Relaxed structures from a DFT study of gaseous PO2(OH); name: hydroxodioxophosphorus

They can include metastable forms and fragments. An ion may have rearranged or come apart. Learned potentials proposed many of the starting structures.

The neutral form of PO2(OH) (1 H, 3 O and 1 P atoms, singlet), relaxed in ωB97X-D3(BJ):
5
pbc="F F F"
P 0.082 0.405 -0.292
O -0.61 1.666 -0.456
O 1.271 -0.175 -0.894
O -0.61 -0.53 0.772
H -0.133 -1.366 0.87

The cation of PO2(OH) (1 H, 3 O and 1 P atoms, charge +1, doublet), relaxed in ωB97X-D3(BJ):
5
pbc="F F F"
P 0.162 0.291 -0.286
O -0.6 1.63 -0.439
O 1.341 0.019 -1.053
O -0.585 -0.521 0.746
H -0.318 -1.418 1.033

The anion of PO2(OH) (1 H, 3 O and 1 P atoms, charge -1, doublet), relaxed in ωB97X-D3(BJ):
5
pbc="F F F"
P 0.265 0.566 -0.056
O -0.683 1.605 -0.569
O 1.193 -0.244 -0.922
O -0.636 -0.552 0.814
H -0.14 -1.375 0.732
